Relaxed point defects in CaCuGa (Pnma)

Each is one defect in a periodic cell, named by the atoms that it adds and removes. Nearby atoms may have rearranged, and its site needn't be the most stable one. Unless it was free, the lattice is the bulk crystal's, which may come from another functional.

One Ca vacancy (Ca15Cu16Ga16), relaxed in r2SCAN:
47
Lattice="-7.1831 0 7.2861 7.1831 -8.862 0 14.3662 -17.724 14.5721" pbc="T T T"
Cu 5.787 -7.754 0.738
Ca 3.495 -5.56 1.424
Ca 7.131 -9.884 2.417
Cu 2.244 -3.344 2.962
Ga 4.887 -7.754 3.096
Cu 4.859 -10.013 4.286
Ga 2.277 -5.518 4.268
Ca 0.066 -3.389 5.047
Ca 3.682 -7.754 5.874
Ga 6.012 -9.824 6.546
Cu 1.363 -5.548 6.656
Ga -1.249 -5.558 6.776
Ga 8.449 -12.205 7.904
Ga 1.263 -7.754 7.931
Cu 12.803 -16.616 8.029
Cu 5.894 -12.194 8.005
Ca 10.723 -14.421 8.681
Ca 3.539 -9.949 8.681
Ca 14.328 -18.722 9.445
Ca 7.131 -14.487 9.703
Cu 9.427 -12.164 10.248
Ga 4.867 -12.138 10.318
Cu 2.276 -7.754 10.298
Ga 12.044 -16.616 10.392
Ga 9.611 -14.351 11.515
Ga 2.428 -10.019 11.515
Cu 12.197 -18.824 11.643
Cu 4.859 -14.358 11.572
Ca 7.249 -12.119 12.333
Ca 10.793 -16.616 13.18
Ca 3.711 -12.209 13.206
Ga 6.012 -14.547 13.832
Cu 8.556 -14.332 13.77
Cu 1.372 -10.038 13.77
Ga 13.118 -18.812 14.062
Ga 7.926 -16.616 14.397
Ga 15.632 -21.027 15.19
Cu 13.077 -21.038 15.291
Ca 10.678 -18.811 15.996
Ca 14.328 -23.372 16.731
Ga 12.05 -21.095 17.604
Cu 16.673 -25.478 17.752
Ga 9.46 -18.853 18.84
Cu 12.197 -23.271 18.929
Ca 7.236 -16.616 19.688
Ca 10.894 -21.023 20.492
Cu 8.546 -18.823 21.228

One Cu vacancy (Ca16Cu15Ga16), relaxed in r2SCAN:
47
Lattice="-7.1831 0 7.2861 7.1831 -8.862 0 14.3662 -17.724 14.5721" pbc="T T T"
Cu 5.813 -7.754 0.691
Ca 3.518 -5.543 1.388
Ca 7.089 -10.013 2.229
Ga 4.892 -7.754 3.023
Cu 2.213 -3.324 2.951
Ga 2.33 -5.525 4.227
Cu 4.966 -9.952 4.303
Ca 0.058 -3.325 5.054
Ca 3.669 -7.754 5.853
Cu 1.384 -5.543 6.61
Ga 5.909 -9.934 6.692
Ga -1.251 -5.555 6.674
Ga 1.135 -7.754 7.789
Ga 8.463 -12.194 7.869
Cu 12.966 -16.616 7.99
Cu 5.833 -12.17 7.962
Ca 10.659 -14.508 8.769
Ca 3.476 -9.863 8.769
Ca 14.281 -18.852 9.515
Ca 7.089 -14.357 9.515
Cu 9.396 -12.185 10.237
Ga 4.814 -12.175 10.332
Ga 12.152 -16.616 10.372
Cu 12.105 -18.824 11.614
Cu 4.966 -14.418 11.589
Ga 9.54 -14.272 11.619
Ga 2.357 -10.099 11.619
Ca 7.241 -12.183 12.34
Ca 0.12 -7.754 12.292
Ca 10.849 -16.616 13.149
Ca 3.71 -12.269 13.227
Cu 8.541 -14.394 13.9
Cu 1.358 -9.976 13.9
Ga 13.116 -18.815 13.961
Ga 5.909 -14.436 13.978
Ga 8.413 -16.616 15.149
Cu 13.016 -21.062 15.248
Ga 15.646 -21.038 15.155
Ca 10.701 -18.827 15.96
Ca 14.281 -23.243 16.801
Cu 9.418 -16.616 17.511
Ga 11.997 -21.057 17.618
Ga 9.513 -18.846 18.799
Cu 12.105 -23.271 18.9
Ca 7.286 -16.616 19.556
Ca 10.893 -20.964 20.513
Cu 8.567 -18.828 21.183

One Ga vacancy (Ca16Cu16Ga15), relaxed in r2SCAN:
47
Lattice="-7.1831 0 7.2861 7.1831 -8.862 0 14.3662 -17.724 14.5721" pbc="T T T"
Ca 3.551 -5.544 1.379
Ca 7.18 -9.821 2.086
Ga 4.886 -7.754 3.018
Cu 2.263 -3.338 2.979
Ga 2.342 -5.553 4.228
Cu 4.983 -9.959 4.26
Ca 0.043 -3.258 4.993
Ca 3.649 -7.754 5.865
Cu 1.33 -5.36 6.507
Ga -1.283 -5.512 6.612
Ga 5.896 -9.96 6.686
Cu 12.978 -16.616 7.937
Cu 5.862 -12.183 7.925
Ga 8.462 -12.16 7.921
Ca 10.713 -14.394 8.7
Ca 3.53 -9.977 8.7
Ca 7.18 -14.549 9.373
Ca 14.303 -18.805 9.537
Ga 12.114 -16.616 10.313
Ga 4.896 -12.214 10.274
Cu 9.446 -12.17 10.266
Cu 9.576 -16.616 10.46
Cu 4.983 -14.412 11.547
Ga 9.464 -14.372 11.522
Ga 2.28 -9.999 11.522
Cu 12.099 -18.848 11.552
Ca 7.226 -12.251 12.28
Ca 0.049 -7.754 12.356
Ca 10.844 -16.616 13.138
Ca 3.678 -12.198 13.147
Ga 13.083 -18.858 13.898
Cu 8.539 -14.4 13.908
Cu 1.356 -9.97 13.908
Ga 5.896 -14.41 13.972
Cu 20.03 -25.478 15.156
Ga 15.645 -21.072 15.207
Cu 13.045 -21.049 15.211
Ga 8.474 -16.616 15.177
Ca 10.734 -18.826 15.951
Ca 14.303 -23.29 16.823
Cu 9.44 -16.616 17.549
Ga 12.079 -21.018 17.56
Cu 12.099 -23.247 18.838
Ga 9.525 -18.818 18.8
Ca 7.284 -16.616 19.723
Ca 10.861 -21.034 20.433
Cu 8.513 -19.01 21.079
